Relaxed structures from a DFT study of Cl substituting for Al at the coincidence interface of NiAl(110) with Si-terminated 3C-SiC(111)

They can include metastable forms and reference structures, such as a clean host or a free molecule. Learned potentials proposed many of the starting structures, and made any amorphous part.

A periodic cell (Al59C56ClNi60Si56), relaxed in r2SCAN with the first 48 atoms held:
232
Lattice="0 8.0993 0 -14.3177 0 0 -0.8607 0.5559 22.5271" pbc="T T T"
Ni -14.124 4.299 0.047
Ni -2.781 4.528 0.047
Al -9.763 6.338 0.011
Al -7.002 6.496 0.005
Ni -11.021 0.296 0.065
Ni -5.818 0.423 0.099
Ni -11.247 4.211 0.06
Ni -5.642 4.622 0.052
Ni -8.423 0.362 0.175
Si -0.983 2.911 19.941
Si -4.018 3.498 19.939
Si -2.995 0.574 19.981
Si -6.059 1.154 20.046
Si -12.248 2.318 19.992
Si -7.07 4.089 19.998
Si -10.185 4.643 19.998
Si -13.252 5.197 19.985
Si -1.98 5.768 19.963
Si -5.034 6.35 19.972
Si -8.126 6.944 19.963
Si -11.228 7.547 19.997
Si -14.271 8.115 19.969
Si -9.154 1.729 20.083
C -5.705 2.917 20.533
C -12.92 6.954 20.512
C -13.958 1.771 20.632
C -2.678 2.324 20.575
C -11.867 4.051 20.627
C -14.94 4.632 20.563
C -3.672 5.217 20.558
C -6.752 5.821 20.614
C -9.829 6.373 20.64
C -1.64 7.537 20.566
C -7.776 0.564 20.729
C -10.888 1.192 20.685
C -8.787 3.513 20.653
C -4.682 8.102 20.661
Ni -14.864 0.825 22.399
Ni -3.714 1.017 22.411
Al -13.605 2.851 22.443
Al -10.721 2.905 22.385
Al -2.242 3.004 22.447
Ni -9.293 4.966 22.406
Al -13.447 6.874 22.447
Al -7.948 3.015 22.503
Al -5.167 3.062 22.468
Al -2.092 6.977 22.46
Al -5.022 7.127 22.519
Al -1.286 0.342 1.843
Al -12.694 0.292 1.9
Ni -14.186 2.334 1.919
Ni -5.64 2.412 1.935
Ni -2.782 2.397 1.881
Ni -14.111 6.387 1.861
Ni -11.241 6.357 1.924
Ni -2.7 6.432 1.944
Al -4.175 0.384 1.952
Ni -11.265 2.291 1.962
Ni -8.459 2.342 1.973
Al -12.704 4.334 1.972
Al -9.829 4.347 1.978
Al -7.036 4.402 1.992
Al -4.181 4.424 1.986
Al -1.283 4.384 1.952
Ni -8.406 6.415 2.024
Ni -5.588 6.469 2.03
Al -9.837 0.299 2.084
Al -7.024 0.352 2.112
Ni -14.172 0.293 3.882
Ni -2.701 0.269 3.93
Al -1.298 2.297 3.941
Al -1.253 6.368 3.945
Ni -11.319 0.297 3.988
Al -12.748 2.296 3.962
Al -9.861 2.306 4.021
Al -7.003 2.319 4.031
Al -4.145 2.31 3.987
Ni -14.162 4.325 3.962
Ni -11.293 4.305 3.972
Ni -8.436 4.331 4.001
Ni -5.574 4.345 3.997
Ni -2.713 4.338 3.964
Al -9.878 6.342 4.029
Al -12.719 6.354 3.958
Al -4.127 6.366 4.006
Ni -8.433 0.277 4.097
Ni -5.554 0.266 4.052
Al -7.006 6.351 4.063
Al -12.765 0.24 5.962
Al -9.906 0.238 6.021
Al -4.087 0.234 6.026
Al -1.265 0.238 5.964
Ni -5.551 2.239 6.042
Ni -14.189 2.277 6.002
Ni -11.33 2.265 6.005
Ni -2.679 2.271 6.022
Al -12.726 4.294 5.97
Al -9.872 4.294 6.019
Al -7.006 4.286 6.036
Al -4.138 4.278 6.012
Al -1.269 4.288 5.953
Ni -14.155 6.295 5.989
Ni -11.326 6.317 6.049
Ni -2.681 6.301 5.998
Al -6.977 0.234 6.064
Ni -8.435 2.242 6.054
Ni -8.454 6.335 6.077
Ni -5.54 6.324 6.056
Ni -2.628 4.248 7.931
Ni -14.159 4.254 7.945
Ni -14.153 0.197 7.987
Ni -8.468 0.204 8.003
Ni -11.349 0.254 7.994
Al -12.793 2.233 8.022
Al -9.912 2.238 8.033
Ni -11.343 4.238 8.012
Ni -5.591 4.234 8.008
Al -1.224 6.259 8.029
Ni -5.498 8.28 8.047
Al -7.008 2.211 8.072
Al -4.101 2.206 8.055
Al -1.273 2.201 8.1
Ni -8.456 4.243 8.07
Al -4.086 6.206 8.077
Al -12.726 6.284 8.079
Al -9.909 6.281 8.092
Al -6.994 6.262 8.075
Ni -2.643 8.26 8.057
Ni -8.578 2.129 10.044
Ni -11.459 2.231 10.026
Al -12.718 4.244 10
Al -9.911 4.235 10.022
Al -7.055 4.221 10.035
Al -1.205 4.205 9.973
Ni -5.514 6.273 10.045
Al -1.158 8.125 10.045
Al -7.05 8.185 10.048
Al -12.723 8.268 10.009
Al -9.904 8.298 10.019
Ni -5.735 1.927 10.109
Ni -2.549 6.141 10.054
Ni -8.446 6.323 10.102
Al -4.066 8.171 10.07
Ni -14.146 2.216 10.223
Ni -14.034 6.181 10.218
Ni -11.272 6.364 10.24
Ni -2.377 1.948 10.374
Cl -4.14 3.478 10.611
Si -9.145 1.759 12.342
Si -12.225 2.313 12.321
Si -2.06 5.808 12.336
Si -3.018 0.616 12.443
Si -6.092 1.2 12.397
Si -0.997 2.863 12.396
Si -13.316 5.249 12.399
Si -5.131 6.38 12.352
Si -8.164 6.907 12.4
Si -11.214 7.455 12.419
Si -14.272 8.062 12.449
Si -7.137 4.082 12.49
Si -10.22 4.665 12.466
Si -4.089 3.497 12.737
C -7.798 0.584 13.027
C -10.861 1.146 12.999
C -13.93 1.728 13.032
C -11.935 4.06 13.033
C -0.687 4.633 13.023
C -4.736 8.12 13.04
C -2.7 2.342 13.126
C -5.785 2.912 13.149
C -8.846 3.484 13.081
C -3.742 5.254 13.081
C -6.795 5.815 13.113
C -9.846 6.373 13.126
C -12.913 6.946 13.105
C -1.673 7.532 13.055
Si -7.805 0.585 14.938
Si -10.867 1.159 14.922
Si -13.933 1.739 14.94
Si -11.912 4.053 14.94
Si -0.661 4.633 14.928
Si -1.666 7.525 14.95
Si -4.74 8.112 14.943
Si -2.688 2.32 15.01
Si -5.787 2.899 15.025
Si -8.84 3.477 14.973
Si -3.723 5.244 14.975
Si -6.788 5.806 14.976
Si -9.846 6.373 14.99
Si -12.912 6.944 14.978
C -12.565 0.593 15.571
C -1.317 1.166 15.571
C -4.401 1.744 15.599
C -7.481 2.318 15.614
C -10.541 2.898 15.58
C -13.608 3.48 15.557
C -2.352 4.076 15.572
C -5.421 4.654 15.599
C -8.483 5.218 15.604
C -11.548 5.789 15.591
C -14.619 6.371 15.567
C -3.368 6.974 15.577
C -6.436 7.547 15.583
C -9.502 8.123 15.585
Si -12.57 0.59 17.465
Si -1.322 1.165 17.458
Si -4.396 1.741 17.487
Si -7.464 2.317 17.514
Si -10.528 2.896 17.488
Si -13.598 3.483 17.451
Si -2.342 4.072 17.453
Si -5.41 4.645 17.478
Si -8.477 5.21 17.482
Si -11.547 5.786 17.48
Si -14.611 6.371 17.462
Si -3.36 6.962 17.466
Si -6.428 7.542 17.472
Si -9.502 8.122 17.48
C -3.022 0.598 18.09
C -6.096 1.162 18.133
C -12.235 2.328 18.1
C -0.981 2.909 18.059
C -4.036 3.492 18.059
C -7.11 4.069 18.105
C -10.174 4.637 18.107
C -13.243 5.21 18.078
C -1.992 5.809 18.068
C -5.062 6.394 18.086
C -8.133 6.965 18.091
C -11.193 7.539 18.101
C -14.272 8.126 18.074
C -9.163 1.748 18.16

A periodic cell (Al59C56ClNi60Si56), relaxed in r2SCAN with the first 48 atoms held:
232
Lattice="0 8.0993 0 -14.3177 0 0 -0.8607 0.5559 22.5271" pbc="T T T"
Ni -14.124 4.299 0.047
Ni -2.781 4.528 0.047
Al -9.763 6.338 0.011
Al -7.002 6.496 0.005
Ni -11.021 0.296 0.065
Ni -5.818 0.423 0.099
Ni -11.247 4.211 0.06
Ni -5.642 4.622 0.052
Ni -8.423 0.362 0.175
Si -0.983 2.911 19.941
Si -4.018 3.498 19.939
Si -2.995 0.574 19.981
Si -6.059 1.154 20.046
Si -12.248 2.318 19.992
Si -7.07 4.089 19.998
Si -10.185 4.643 19.998
Si -13.252 5.197 19.985
Si -1.98 5.768 19.963
Si -5.034 6.35 19.972
Si -8.126 6.944 19.963
Si -11.228 7.547 19.997
Si -14.271 8.115 19.969
Si -9.154 1.729 20.083
C -5.705 2.917 20.533
C -12.92 6.954 20.512
C -13.958 1.771 20.632
C -2.678 2.324 20.575
C -11.867 4.051 20.627
C -14.94 4.632 20.563
C -3.672 5.217 20.558
C -6.752 5.821 20.614
C -9.829 6.373 20.64
C -1.64 7.537 20.566
C -7.776 0.564 20.729
C -10.888 1.192 20.685
C -8.787 3.513 20.653
C -4.682 8.102 20.661
Ni -14.864 0.825 22.399
Ni -3.714 1.017 22.411
Al -13.605 2.851 22.443
Al -10.721 2.905 22.385
Al -2.242 3.004 22.447
Ni -9.293 4.966 22.406
Al -13.447 6.874 22.447
Al -7.948 3.015 22.503
Al -5.167 3.062 22.468
Al -2.092 6.977 22.46
Al -5.022 7.127 22.519
Al -1.26 0.395 1.83
Al -12.674 0.351 1.902
Al -4.173 0.445 1.933
Ni -14.164 2.39 1.925
Ni -2.766 2.446 1.884
Ni -5.634 2.473 1.934
Ni -14.09 6.441 1.854
Ni -11.226 6.415 1.927
Ni -2.686 6.494 1.931
Ni -11.253 2.349 1.965
Ni -8.451 2.41 1.965
Al -12.691 4.402 1.974
Al -9.819 4.409 1.978
Al -1.269 4.449 1.955
Al -7.023 4.465 1.998
Al -4.169 4.487 1.994
Ni -8.401 6.479 2.023
Ni -5.584 6.525 2.017
Al -9.826 0.375 2.081
Al -7.019 0.429 2.104
Ni -2.678 0.436 3.868
Ni -14.133 0.45 3.874
Al -1.27 2.454 3.929
Al -1.223 6.515 3.935
Ni -11.27 0.447 4.001
Ni -5.538 0.412 4.02
Al -12.7 2.449 3.964
Al -9.822 2.46 4.029
Al -6.978 2.471 4.041
Al -4.14 2.465 3.982
Ni -14.134 4.469 3.973
Ni -11.258 4.463 3.976
Ni -8.415 4.489 3.999
Ni -5.552 4.509 4.021
Ni -2.68 4.488 3.986
Al -12.693 6.503 3.959
Al -9.851 6.495 4.033
Al -6.989 6.505 4.048
Al -4.093 6.517 3.983
Ni -8.414 0.427 4.089
Al -12.71 0.471 5.948
Al -1.227 0.461 5.895
Al -9.831 0.481 6.046
Al -6.939 0.474 6.038
Al -4.067 0.466 5.964
Ni -14.137 2.514 5.967
Ni -11.256 2.496 6.019
Ni -2.66 2.498 5.973
Al -12.677 4.532 5.982
Al -9.83 4.522 6.029
Al -6.978 4.511 6.037
Al -4.082 4.505 6.015
Al -1.246 4.52 5.989
Ni -14.123 6.53 5.996
Ni -5.506 6.532 6.014
Ni -2.645 6.523 5.987
Ni -11.277 6.571 6.047
Ni -8.376 2.478 6.097
Ni -5.526 2.497 6.095
Ni -8.41 6.563 6.067
Ni -2.577 0.476 7.863
Ni -14.118 0.554 7.903
Ni -11.284 0.546 7.98
Ni -8.33 0.516 8.046
Ni -5.478 0.458 7.959
Al -1.233 2.534 8
Al -12.699 2.555 7.986
Ni -14.116 4.541 7.956
Ni -11.269 4.573 8.047
Ni -5.499 4.565 7.987
Al -6.921 6.585 8.044
Al -4.047 6.577 8.044
Al -1.191 6.568 8.038
Al -9.824 2.544 8.091
Al -4.061 2.476 8.089
Ni -2.671 4.52 8.067
Ni -8.398 4.565 8.067
Al -12.717 6.603 8.07
Al -9.842 6.605 8.075
Al -6.889 2.538 8.205
Al -1.031 0.502 9.908
Al -9.819 0.534 10.028
Al -6.823 0.541 10.046
Al -12.656 0.552 9.973
Ni -14.097 2.601 10.007
Ni -11.405 2.559 10.046
Al -12.681 4.64 10.001
Al -9.845 4.634 10.05
Al -1.108 4.635 10.024
Al -6.998 4.671 10.014
Ni -5.464 6.517 10.038
Ni -8.348 6.703 10.034
Al -4.152 4.479 10.056
Ni -2.545 6.419 10.093
Ni -11.27 6.74 10.119
Ni -8.502 2.487 10.168
Ni -2.351 2.69 10.163
Ni -14.032 6.681 10.341
Cl -3.334 0.514 10.608
Ni -5.993 2.765 10.99
Si -12.243 2.281 12.316
Si -1.023 2.823 12.311
Si -5.168 6.288 12.347
Si -9.173 1.705 12.402
Si -4.095 3.403 12.446
Si -13.34 5.21 12.431
Si -2.108 5.755 12.364
Si -8.218 6.863 12.36
Si -11.246 7.424 12.394
Si -14.311 7.987 12.416
Si -6.163 1.049 12.528
Si -7.213 3.978 12.529
Si -10.242 4.591 12.485
Si -3.103 0.504 12.739
C -10.895 1.103 13.018
C -13.964 1.674 12.982
C -11.96 4.017 13.046
C -0.723 4.581 13.012
C -7.859 0.502 13.09
C -2.728 2.261 13.08
C -5.804 2.823 13.101
C -8.89 3.42 13.133
C -3.783 5.154 13.051
C -6.842 5.732 13.074
C -9.885 6.32 13.113
C -12.94 6.904 13.122
C -1.711 7.464 13.097
C -4.797 8.009 13.129
Si -10.898 1.119 14.932
Si -13.961 1.696 14.908
Si -11.933 4.016 14.949
Si -0.684 4.588 14.919
Si -3.756 5.167 14.944
Si -7.847 0.53 14.976
Si -2.715 2.288 14.982
Si -5.795 2.848 14.997
Si -8.867 3.429 15.007
Si -6.823 5.745 14.962
Si -9.875 6.333 14.98
Si -12.933 6.907 14.982
Si -1.685 7.467 14.987
Si -4.789 8.038 15.011
C -13.632 3.437 15.546
C -12.595 0.559 15.57
C -1.344 1.128 15.559
C -4.424 1.698 15.591
C -7.491 2.275 15.615
C -10.567 2.858 15.597
C -2.376 4.03 15.56
C -5.448 4.599 15.579
C -8.51 5.179 15.606
C -11.57 5.753 15.597
C -14.637 6.323 15.576
C -3.396 6.904 15.586
C -6.48 7.483 15.606
C -9.538 8.08 15.602
Si -13.614 3.458 17.446
Si -2.356 4.045 17.446
Si -12.588 0.569 17.464
Si -1.336 1.144 17.451
Si -4.408 1.717 17.486
Si -7.471 2.292 17.516
Si -10.545 2.873 17.497
Si -5.426 4.614 17.469
Si -8.492 5.187 17.485
Si -11.561 5.764 17.482
Si -14.622 6.342 17.468
Si -3.375 6.924 17.473
Si -6.451 7.506 17.488
Si -9.523 8.096 17.489
C -3.035 0.572 18.084
C -6.105 1.136 18.132
C -12.25 2.307 18.102
C -0.994 2.887 18.056
C -4.048 3.469 18.054
C -7.121 4.047 18.103
C -10.186 4.618 18.11
C -13.254 5.187 18.078
C -2.003 5.781 18.069
C -5.077 6.364 18.086
C -8.152 6.942 18.099
C -11.211 7.52 18.104
C -14.287 8.105 18.072
C -9.173 1.727 18.16

A periodic cell (Al59C56ClNi60Si56), relaxed in r2SCAN with the first 48 atoms held:
232
Lattice="0 8.0993 0 -14.3177 0 0 -0.8607 0.5559 22.5271" pbc="T T T"
Ni -14.124 4.299 0.047
Ni -2.781 4.528 0.047
Al -9.763 6.338 0.011
Al -7.002 6.496 0.005
Ni -11.021 0.296 0.065
Ni -5.818 0.423 0.099
Ni -11.247 4.211 0.06
Ni -5.642 4.622 0.052
Ni -8.423 0.362 0.175
Si -0.983 2.911 19.941
Si -4.018 3.498 19.939
Si -2.995 0.574 19.981
Si -6.059 1.154 20.046
Si -12.248 2.318 19.992
Si -7.07 4.089 19.998
Si -10.185 4.643 19.998
Si -13.252 5.197 19.985
Si -1.98 5.768 19.963
Si -5.034 6.35 19.972
Si -8.126 6.944 19.963
Si -11.228 7.547 19.997
Si -14.271 8.115 19.969
Si -9.154 1.729 20.083
C -5.705 2.917 20.533
C -12.92 6.954 20.512
C -13.958 1.771 20.632
C -2.678 2.324 20.575
C -11.867 4.051 20.627
C -14.94 4.632 20.563
C -3.672 5.217 20.558
C -6.752 5.821 20.614
C -9.829 6.373 20.64
C -1.64 7.537 20.566
C -7.776 0.564 20.729
C -10.888 1.192 20.685
C -8.787 3.513 20.653
C -4.682 8.102 20.661
Ni -14.864 0.825 22.399
Ni -3.714 1.017 22.411
Al -13.605 2.851 22.443
Al -10.721 2.905 22.385
Al -2.242 3.004 22.447
Ni -9.293 4.966 22.406
Al -13.447 6.874 22.447
Al -7.948 3.015 22.503
Al -5.167 3.062 22.468
Al -2.092 6.977 22.46
Al -5.022 7.127 22.519
Al -1.272 0.356 1.834
Al -12.674 0.304 1.896
Al -4.162 0.399 1.942
Ni -14.171 2.342 1.923
Ni -5.625 2.426 1.939
Ni -2.768 2.408 1.886
Ni -14.097 6.398 1.859
Ni -11.225 6.369 1.922
Ni -2.684 6.45 1.93
Ni -11.247 2.303 1.965
Ni -8.44 2.357 1.975
Al -12.689 4.346 1.977
Al -9.816 4.359 1.981
Al -7.021 4.415 1.99
Al -4.16 4.436 1.99
Al -1.271 4.395 1.958
Ni -8.392 6.427 2.02
Ni -5.573 6.479 2.018
Al -9.818 0.314 2.081
Al -7.009 0.369 2.104
Ni -14.144 0.326 3.858
Ni -2.677 0.297 3.906
Al -1.223 6.393 3.93
Ni -11.276 0.326 3.981
Ni -5.524 0.296 4.021
Al -12.71 2.327 3.959
Al -9.819 2.337 4.025
Al -6.956 2.349 4.044
Al -4.12 2.341 3.998
Al -1.279 2.331 3.95
Ni -11.262 4.331 3.988
Ni -14.132 4.352 3.979
Ni -8.396 4.358 4
Ni -5.548 4.383 3.989
Ni -2.677 4.369 3.989
Al -12.687 6.38 3.954
Al -9.839 6.37 4.024
Al -4.099 6.394 3.988
Ni -8.385 0.31 4.088
Al -6.973 6.382 4.051
Al -12.71 0.283 5.927
Al -1.225 0.283 5.919
Al -9.83 0.285 6.006
Al -4.057 0.28 5.989
Ni -14.138 2.327 5.976
Ni -11.273 2.311 6.005
Al -12.694 4.338 6.003
Al -9.812 4.338 6.023
Al -6.948 4.323 6.04
Al -4.103 4.318 6.001
Al -1.222 4.323 5.989
Ni -14.119 6.344 5.967
Ni -2.64 6.328 5.977
Ni -11.268 6.36 6.035
Ni -5.503 6.353 6.039
Al -6.914 0.287 6.053
Ni -8.363 2.288 6.068
Ni -5.487 2.284 6.102
Ni -2.663 2.311 6.057
Ni -8.389 6.376 6.065
Ni -2.607 0.214 7.925
Ni -14.083 0.26 7.857
Ni -11.26 0.318 7.93
Ni -5.423 0.232 8.04
Ni -8.369 0.278 8.002
Al -12.716 2.295 8
Al -9.818 2.307 8.038
Ni -14.147 4.283 8.044
Ni -11.257 4.298 8.014
Ni -2.639 4.312 7.955
Al -12.672 6.329 8.04
Al -4.017 6.325 8.032
Al -1.194 6.334 8.03
Al -1.229 2.231 8.089
Al -6.913 2.284 8.124
Ni -8.372 4.317 8.076
Ni -5.483 4.307 8.059
Al -9.837 6.349 8.079
Al -6.925 6.34 8.059
Al -4.016 2.263 8.183
Al -12.491 0.244 9.899
Al -9.766 0.265 10.002
Ni -11.323 2.298 10.021
Al -1.298 4.179 10.033
Al -12.604 4.298 10.02
Al -9.806 4.345 10.026
Al -6.939 4.343 10.05
Al -4.083 4.316 10.02
Ni -5.413 6.353 10.018
Al -6.901 8.331 10.036
Al -3.929 8.321 10.026
Ni -8.486 2.232 10.087
Ni -14 2.381 10.123
Ni -14.022 6.074 10.076
Ni -2.57 6.18 10.071
Ni -8.341 6.433 10.068
Ni -5.538 2.171 10.222
Ni -11.197 6.441 10.239
Cl -14.692 8.195 10.627
Ni -2.953 2.352 10.927
Si -12.252 2.318 12.312
Si -5.175 6.35 12.341
Si -6.128 1.178 12.421
Si -9.181 1.752 12.356
Si -1.007 2.899 12.404
Si -13.364 5.251 12.382
Si -2.116 5.783 12.352
Si -8.206 6.903 12.376
Si -11.256 7.47 12.405
Si -3.108 0.543 12.483
Si -4.165 3.46 12.517
Si -7.195 4.046 12.49
Si -10.265 4.661 12.464
Si -14.36 8.096 12.753
C -7.839 0.569 13.035
C -10.901 1.148 13.006
C -11.979 4.066 13.035
C -0.723 4.641 13.043
C -13.965 1.751 13.074
C -2.731 2.309 13.057
C -5.835 2.892 13.133
C -8.898 3.476 13.09
C -3.795 5.214 13.056
C -6.839 5.79 13.092
C -9.892 6.374 13.118
C -12.971 6.955 13.102
C -1.742 7.5 13.12
C -4.799 8.081 13.069
Si -7.836 0.576 14.942
Si -10.896 1.158 14.927
Si -11.939 4.052 14.942
Si -0.693 4.631 14.938
Si -3.767 5.207 14.948
Si -13.963 1.755 14.98
Si -2.73 2.314 14.962
Si -5.811 2.888 15.006
Si -8.871 3.47 14.977
Si -6.82 5.79 14.964
Si -9.874 6.371 14.982
Si -12.94 6.935 14.995
Si -1.729 7.503 15.002
Si -4.785 8.088 14.957
C -12.594 0.591 15.578
C -1.358 1.164 15.568
C -4.426 1.732 15.58
C -7.506 2.311 15.611
C -10.571 2.895 15.584
C -13.633 3.489 15.573
C -2.385 4.058 15.553
C -5.454 4.637 15.591
C -8.514 5.213 15.599
C -11.575 5.787 15.592
C -14.65 6.366 15.583
C -3.418 6.941 15.589
C -6.474 7.53 15.588
C -9.533 8.119 15.587
Si -2.364 4.062 17.444
Si -12.586 0.587 17.472
Si -1.347 1.165 17.46
Si -4.411 1.736 17.477
Si -7.479 2.313 17.51
Si -10.545 2.894 17.491
Si -13.614 3.485 17.462
Si -5.43 4.637 17.472
Si -8.493 5.207 17.48
Si -11.563 5.784 17.483
Si -14.629 6.367 17.474
Si -3.388 6.946 17.473
Si -6.45 7.533 17.474
Si -9.519 8.119 17.481
C -3.041 0.589 18.087
C -6.109 1.156 18.127
C -12.25 2.326 18.102
C -0.997 2.907 18.058
C -4.052 3.485 18.054
C -7.126 4.064 18.103
C -10.189 4.635 18.106
C -13.256 5.211 18.083
C -2.01 5.8 18.066
C -5.083 6.384 18.089
C -8.151 6.961 18.093
C -11.208 7.537 18.102
C -14.291 8.125 18.073
C -9.177 1.745 18.159

A periodic cell (Al59C56ClNi60Si56), relaxed in r2SCAN with the first 48 atoms held:
232
Lattice="0 8.0993 0 -14.3177 0 0 -0.8607 0.5559 22.5271" pbc="T T T"
Ni -14.124 4.299 0.047
Ni -2.781 4.528 0.047
Al -9.763 6.338 0.011
Al -7.002 6.496 0.005
Ni -11.021 0.296 0.065
Ni -5.818 0.423 0.099
Ni -11.247 4.211 0.06
Ni -5.642 4.622 0.052
Ni -8.423 0.362 0.175
Si -0.983 2.911 19.941
Si -4.018 3.498 19.939
Si -2.995 0.574 19.981
Si -6.059 1.154 20.046
Si -12.248 2.318 19.992
Si -7.07 4.089 19.998
Si -10.185 4.643 19.998
Si -13.252 5.197 19.985
Si -1.98 5.768 19.963
Si -5.034 6.35 19.972
Si -8.126 6.944 19.963
Si -11.228 7.547 19.997
Si -14.271 8.115 19.969
Si -9.154 1.729 20.083
C -5.705 2.917 20.533
C -12.92 6.954 20.512
C -13.958 1.771 20.632
C -2.678 2.324 20.575
C -11.867 4.051 20.627
C -14.94 4.632 20.563
C -3.672 5.217 20.558
C -6.752 5.821 20.614
C -9.829 6.373 20.64
C -1.64 7.537 20.566
C -7.776 0.564 20.729
C -10.888 1.192 20.685
C -8.787 3.513 20.653
C -4.682 8.102 20.661
Ni -14.864 0.825 22.399
Ni -3.714 1.017 22.411
Al -13.605 2.851 22.443
Al -10.721 2.905 22.385
Al -2.242 3.004 22.447
Ni -9.293 4.966 22.406
Al -13.447 6.874 22.447
Al -7.948 3.015 22.503
Al -5.167 3.062 22.468
Al -2.092 6.977 22.46
Al -5.022 7.127 22.519
Al -1.276 0.372 1.833
Al -12.694 0.323 1.903
Al -4.186 0.417 1.942
Ni -14.179 2.364 1.921
Ni -5.652 2.445 1.945
Ni -2.777 2.423 1.886
Ni -14.105 6.417 1.86
Ni -11.244 6.39 1.93
Ni -2.697 6.468 1.931
Ni -11.278 2.324 1.969
Ni -8.477 2.378 1.971
Al -12.705 4.372 1.975
Al -9.844 4.38 1.985
Al -7.051 4.436 1.991
Al -1.281 4.419 1.952
Al -4.187 4.459 1.99
Ni -8.432 6.451 2.021
Ni -5.602 6.501 2.015
Al -9.853 0.342 2.087
Al -7.042 0.395 2.105
Ni -14.164 0.382 3.882
Ni -2.688 0.354 3.889
Al -1.303 2.382 3.94
Al -1.236 6.446 3.927
Ni -11.33 0.379 4.007
Ni -5.583 0.358 4.026
Al -12.746 2.378 3.973
Al -9.878 2.391 4.039
Al -7.028 2.402 4.04
Al -4.159 2.391 3.973
Ni -14.157 4.4 3.968
Ni -11.31 4.39 3.99
Ni -8.466 4.41 4.008
Ni -5.604 4.428 4.002
Ni -2.701 4.423 3.965
Al -12.73 6.434 3.978
Al -9.901 6.422 4.044
Al -7.049 6.435 4.025
Al -4.135 6.449 3.981
Ni -8.471 0.368 4.096
Al -4.096 0.377 5.949
Al -1.267 0.355 5.933
Ni -2.632 6.419 5.918
Ni -5.649 6.463 5.912
Al -12.778 0.356 5.991
Ni -14.195 2.397 5.984
Ni -11.343 2.382 6.031
Ni -2.699 2.388 6.023
Al -12.744 4.417 6.011
Al -4.145 4.366 5.959
Al -1.276 4.407 5.966
Ni -14.168 6.417 6.03
Al -9.918 0.356 6.054
Al -7.016 0.377 6.052
Ni -8.459 2.358 6.088
Ni -5.565 2.369 6.055
Al -9.892 4.409 6.056
Al -7.032 4.379 6.058
Ni -11.342 6.442 6.078
Ni -8.463 6.447 6.069
Ni -2.657 0.319 7.931
Ni -2.678 4.381 7.939
Ni -8.456 0.345 8.042
Ni -5.533 0.348 8.049
Ni -14.212 0.4 7.999
Ni -11.373 0.401 8.03
Al -12.816 2.399 8.021
Ni -14.217 4.393 7.997
Cl -4.656 6.284 7.952
Al -7.008 2.321 8.139
Al -4.09 2.319 8.113
Al -9.93 2.384 8.081
Al -1.339 2.371 8.065
Ni -11.37 4.403 8.08
Ni -8.457 4.364 8.122
Al -9.943 6.429 8.111
Al -7.137 6.397 8.076
Al -1.28 6.428 8.071
Al -12.793 6.453 8.108
Ni -5.582 4.209 8.175
Al -4.016 0.327 10.043
Al -1.307 0.342 10.017
Al -12.803 0.39 10.02
Ni -11.509 2.392 10.04
Al -12.81 4.444 10.025
Al -1.326 4.385 10.013
Al -7 0.309 10.071
Al -9.923 0.354 10.057
Ni -8.579 2.275 10.099
Ni -14.299 2.442 10.067
Al -4.031 4.283 10.064
Al -9.93 4.419 10.066
Al -7.047 4.388 10.097
Ni -5.369 6.377 10.09
Ni -8.413 6.505 10.088
Ni -5.526 2.228 10.237
Ni -2.613 6.334 10.151
Ni -11.354 6.566 10.182
Ni -14.15 6.494 10.326
Ni -2.692 2.285 10.893
Si -12.189 2.289 12.326
Si -6.073 1.171 12.434
Si -9.129 1.737 12.383
Si -0.922 2.856 12.39
Si -13.285 5.233 12.437
Si -2.047 5.78 12.359
Si -5.113 6.338 12.36
Si -8.156 6.889 12.391
Si -11.195 7.437 12.423
Si -14.257 7.996 12.428
Si -3.009 0.535 12.496
Si -4.081 3.426 12.513
Si -7.141 4.033 12.515
Si -10.195 4.624 12.5
C -7.781 0.556 13.044
C -10.84 1.122 13.021
C -13.898 1.681 13.011
C -0.665 4.613 13.034
C -3.734 5.191 13.049
C -4.728 8.077 13.05
C -2.661 2.296 13.073
C -5.768 2.88 13.135
C -8.833 3.452 13.123
C -11.913 4.033 13.057
C -6.78 5.782 13.101
C -9.831 6.348 13.131
C -12.887 6.922 13.132
C -1.653 7.489 13.082
Si -10.853 1.138 14.936
Si -13.918 1.709 14.928
Si -0.648 4.612 14.935
Si -3.718 5.194 14.948
Si -7.791 0.564 14.952
Si -2.675 2.3 14.97
Si -5.761 2.877 15.012
Si -8.825 3.453 14.999
Si -11.896 4.032 14.956
Si -6.776 5.78 14.973
Si -9.833 6.353 14.993
Si -12.896 6.923 14.993
Si -1.654 7.497 14.966
Si -4.73 8.081 14.953
C -12.552 0.574 15.579
C -1.309 1.147 15.559
C -4.38 1.721 15.583
C -7.459 2.298 15.62
C -10.528 2.877 15.597
C -13.597 3.455 15.556
C -2.343 4.046 15.557
C -5.409 4.628 15.592
C -8.47 5.2 15.609
C -11.533 5.77 15.604
C -14.605 6.348 15.578
C -3.361 6.934 15.568
C -6.425 7.521 15.587
C -9.488 8.103 15.594
Si -2.338 4.055 17.445
Si -12.564 0.579 17.469
Si -1.317 1.155 17.451
Si -4.383 1.728 17.479
Si -7.451 2.305 17.516
Si -10.521 2.884 17.498
Si -13.593 3.469 17.452
Si -5.403 4.631 17.474
Si -8.468 5.199 17.486
Si -11.539 5.774 17.486
Si -14.604 6.357 17.467
Si -3.356 6.941 17.461
Si -6.421 7.527 17.475
Si -9.494 8.11 17.485
C -3.016 0.582 18.084
C -6.084 1.15 18.131
C -12.23 2.317 18.105
C -0.977 2.897 18.058
C -4.029 3.478 18.056
C -7.102 4.058 18.106
C -10.166 4.628 18.112
C -13.236 5.198 18.081
C -1.988 5.793 18.066
C -5.056 6.379 18.086
C -8.126 6.955 18.095
C -11.187 7.53 18.105
C -14.269 8.116 18.074
C -9.154 1.737 18.164
